Relaxed structures: Fd-3m TiW(100) [bcc (100)] on P41212 SiO2(001)

5 cells of TiW(100) on 4 of SiO2(001), with [031] along [100]; the film is strained by −1.2% and −1.2% in the plane and +1.6% along its normal. The learned potential PET-MAD placed the film on the substrate, for up to three pairs of terminations. DFT then relaxed up to 6 Å on each side of the interface, with the rest of the substrate held and the rest of the film rigid, and the same atoms of each slab alone.

The strained slab of Fd-3m TiW(100) [bcc (100)] alone (40 Ti and 40 W atoms), relaxed in r2SCAN+rVV10:
80
Lattice="9.9073 0 0 0 9.9073 0 0 0 25.6" pbc="T T F"
Ti 6.695 0.763 7.207
Ti 0.75 2.744 7.207
Ti 4.713 4.727 7.207
Ti 8.676 6.708 7.207
Ti 2.732 8.689 7.207
W 3.724 1.755 7.447
W 7.687 3.737 7.447
W 1.743 5.718 7.447
W 5.706 7.699 7.447
W 9.669 9.681 7.447
W 1.741 0.763 8.804
Ti 8.677 1.754 8.758
W 5.704 2.745 8.803
Ti 2.732 3.736 8.758
W 9.667 4.726 8.803
Ti 6.695 5.717 8.758
W 3.723 6.708 8.804
Ti 0.751 7.699 8.758
W 7.685 8.689 8.804
Ti 4.714 9.68 8.758
W 6.694 0.763 10.387
Ti 3.722 1.755 10.367
W 0.75 2.745 10.387
Ti 7.685 3.736 10.367
W 4.713 4.726 10.387
Ti 1.741 5.717 10.367
W 8.676 6.708 10.387
Ti 5.704 7.699 10.367
W 2.731 8.689 10.387
Ti 9.667 9.68 10.367
Ti 1.741 0.763 12.01
W 8.676 1.755 12.019
Ti 5.704 2.745 12.011
W 2.732 3.736 12.019
Ti 9.666 4.726 12.011
W 6.695 5.718 12.019
Ti 3.722 6.707 12.01
W 0.75 7.699 12.019
Ti 7.685 8.689 12.01
W 4.713 9.681 12.019
Ti 6.695 0.764 13.599
W 3.723 1.754 13.599
Ti 0.751 2.745 13.599
W 7.686 3.736 13.599
Ti 4.714 4.726 13.599
W 1.742 5.717 13.599
Ti 8.677 6.708 13.599
W 5.704 7.699 13.599
Ti 2.732 8.69 13.599
W 9.667 9.68 13.599
W 1.742 0.763 15.189
Ti 8.678 1.751 15.227
W 5.705 2.745 15.189
Ti 2.734 3.733 15.227
W 9.668 4.726 15.189
Ti 6.697 5.714 15.227
W 3.723 6.708 15.189
Ti 0.752 7.696 15.227
W 7.686 8.689 15.189
Ti 4.715 9.677 15.227
W 6.697 0.764 16.813
Ti 3.724 1.754 16.829
W 0.752 2.746 16.813
Ti 7.687 3.735 16.829
W 4.715 4.727 16.813
Ti 1.742 5.716 16.829
W 8.678 6.709 16.813
Ti 5.705 7.698 16.829
W 2.734 8.69 16.813
Ti 9.668 9.679 16.829
W 8.68 1.756 18.191
W 2.736 3.738 18.191
W 6.699 5.719 18.191
W 0.754 7.701 18.191
W 4.717 9.682 18.191
Ti 1.737 0.767 18.448
Ti 5.7 2.749 18.448
Ti 9.663 4.73 18.448
Ti 3.719 6.712 18.448
Ti 7.682 8.693 18.448

The interface (88 O, 44 Si, 40 Ti and 40 W atoms), relaxed in r2SCAN+rVV10:
212
Lattice="9.9073 0 0 0 9.9073 0 0 0 44.8" pbc="T T F"
O 4.165 1.311 7.129
O 9.119 1.311 7.129
O 4.165 6.264 7.129
O 9.119 6.264 7.129
Si 0.475 0.944 7.874
Si 5.429 0.944 7.874
Si 0.475 5.897 7.874
Si 5.429 5.897 7.874
O 1.103 4.433 8.041
O 6.056 4.433 8.041
O 1.103 9.386 8.041
O 6.056 9.386 8.041
O 1.343 1.916 8.81
O 6.297 1.916 8.81
O 1.343 6.87 8.81
O 6.297 6.87 8.81
Si 1.529 3.457 9.26
Si 6.483 3.457 9.26
Si 1.529 8.41 9.26
Si 6.483 8.41 9.26
O 3.064 3.669 9.697
O 8.017 3.669 9.697
O 3.064 8.622 9.697
O 8.017 8.622 9.697
O 0.587 3.775 10.539
O 5.54 3.775 10.539
O 0.587 8.728 10.539
O 5.54 8.728 10.539
Si 4 3.99 10.972
Si 8.954 3.99 10.972
Si 4 8.944 10.972
Si 8.954 8.944 10.972
O 3.791 0.576 11.41
O 8.744 0.576 11.41
O 3.791 5.53 11.41
O 8.744 5.53 11.41
O 3.651 3.046 12.23
O 8.605 3.046 12.23
O 3.651 7.999 12.23
O 8.605 7.999 12.23
Si 3.441 1.513 12.68
Si 8.395 1.513 12.68
Si 3.441 6.466 12.68
Si 8.395 6.466 12.68
O 1.908 1.303 13.13
O 6.862 1.303 13.13
O 1.908 6.256 13.13
O 6.862 6.256 13.13
O 4.385 1.174 13.944
O 9.338 1.174 13.944
O 4.385 6.128 13.944
O 9.338 6.128 13.944
Si 0.964 0.964 14.394
Si 5.918 0.964 14.394
Si 0.964 5.918 14.394
Si 5.918 5.918 14.394
O 1.174 4.385 14.844
O 6.128 4.385 14.844
O 1.174 9.338 14.844
O 6.128 9.338 14.844
O 1.303 1.908 15.657
O 6.256 1.908 15.657
O 1.303 6.862 15.657
O 6.256 6.862 15.657
Si 1.513 3.441 16.107
Si 6.466 3.441 16.107
Si 1.513 8.395 16.107
Si 6.466 8.395 16.107
O 3.046 3.651 16.557
O 7.999 3.651 16.557
O 3.046 8.605 16.557
O 7.999 8.605 16.557
O 0.569 3.779 17.371
O 5.523 3.779 17.371
O 0.569 8.733 17.371
O 5.523 8.733 17.371
Si 3.989 3.989 17.821
Si 8.943 3.989 17.821
Si 3.989 8.943 17.821
Si 8.943 8.943 17.821
O 3.779 0.569 18.271
O 8.733 0.569 18.271
O 3.779 5.523 18.271
O 8.733 5.523 18.271
O 3.651 3.046 19.085
O 8.605 3.046 19.085
O 3.651 7.999 19.085
O 8.605 7.999 19.085
Si 3.441 1.513 19.535
Si 8.395 1.513 19.535
Si 3.441 6.466 19.535
Si 8.395 6.466 19.535
O 1.875 1.435 19.902
O 6.861 6.196 19.947
O 6.875 1.252 20.045
O 1.914 6.239 20.019
O 9.35 0.975 20.723
O 4.369 1.178 20.811
O 4.374 6.11 20.785
O 9.355 6.281 20.832
Si 0.992 0.949 21.154
Si 5.898 5.812 21.181
Si 5.894 0.941 21.298
Si 0.976 6.07 21.329
O 6.049 4.265 21.581
O 1.645 9.44 21.58
O 5.947 9.304 21.811
O 0.997 4.549 21.877
O 1.029 1.93 22.42
O 6.286 1.894 22.543
O 6.231 6.712 22.467
O 1.527 7.051 22.516
Si 1.389 3.399 22.914
Si 6.427 3.458 22.934
Si 6.451 8.233 22.908
Si 1.756 8.6 22.961
O 2.985 3.411 23.129
O 8.027 8.437 23.136
O 7.955 3.82 23.318
O 3.121 8.89 23.837
O 0.531 9.117 23.877
O 5.375 3.838 24.144
O 0.545 3.586 24.332
O 5.639 8.371 24.331
Si 8.914 8.842 24.428
O 9.198 5.898 24.501
Si 3.748 3.459 24.57
Si 8.865 4.282 24.625
O 5.097 0.907 24.928
O 8.323 0.418 24.962
Si 4.366 9.32 24.961
O 3.376 5.046 25.097
Ti 6.776 0.94 26.1
Ti 9.035 6.724 26.161
Ti 0.789 2.806 26.331
Ti 5.042 4.881 26.29
W 3.72 1.811 26.502
W 2.1 5.72 26.496
Ti 2.438 8.586 26.468
W 5.776 7.718 26.604
W 9.562 9.735 26.664
W 7.791 3.721 26.813
Ti 4.746 9.617 27.914
W 1.76 0.802 28.026
Ti 2.796 3.79 28.021
Ti 6.836 5.81 28.033
Ti 8.684 1.772 28.137
W 5.685 2.751 28.062
W 9.79 4.746 28.056
W 3.83 6.733 28.076
Ti 0.765 7.694 28.13
W 7.685 8.713 28.07
Ti 3.74 1.752 29.593
Ti 1.814 5.725 29.639
W 2.789 8.725 29.648
Ti 9.704 9.711 29.647
W 6.682 0.788 29.654
W 0.81 2.762 29.653
Ti 7.725 3.76 29.656
W 4.781 4.745 29.651
W 8.748 6.716 29.671
Ti 5.755 7.738 29.661
Ti 1.782 0.793 31.271
W 8.713 1.773 31.283
Ti 5.729 2.764 31.254
W 2.781 3.752 31.271
Ti 9.72 4.728 31.273
W 6.744 5.743 31.281
Ti 3.78 6.713 31.269
W 0.805 7.72 31.279
Ti 7.727 8.723 31.261
W 4.746 9.697 31.275
Ti 6.743 0.783 32.868
W 3.771 1.774 32.868
Ti 0.799 2.765 32.868
W 7.734 3.755 32.868
Ti 4.762 4.746 32.868
W 1.789 5.737 32.868
Ti 8.724 6.728 32.868
W 5.752 7.718 32.868
Ti 2.78 8.709 32.868
W 9.715 9.7 32.868
W 1.79 0.783 34.459
Ti 8.726 1.771 34.497
W 5.753 2.764 34.459
Ti 2.781 3.752 34.497
W 9.716 4.746 34.459
Ti 6.744 5.734 34.497
W 3.771 6.727 34.459
Ti 0.8 7.715 34.497
W 7.734 8.709 34.459
Ti 4.763 9.697 34.497
W 6.745 0.784 36.083
Ti 3.772 1.773 36.099
W 0.8 2.765 36.083
Ti 7.735 3.755 36.099
W 4.763 4.747 36.083
Ti 1.79 5.736 36.099
W 8.726 6.728 36.083
Ti 5.753 7.717 36.099
W 2.782 8.71 36.083
Ti 9.716 9.699 36.099
W 8.728 1.776 37.461
W 2.784 3.757 37.461
W 6.746 5.739 37.461
W 0.802 7.72 37.461
W 4.765 9.701 37.461
Ti 1.785 0.787 37.718
Ti 5.748 2.768 37.718
Ti 9.711 4.75 37.718
Ti 3.767 6.731 37.718
Ti 7.729 8.713 37.718
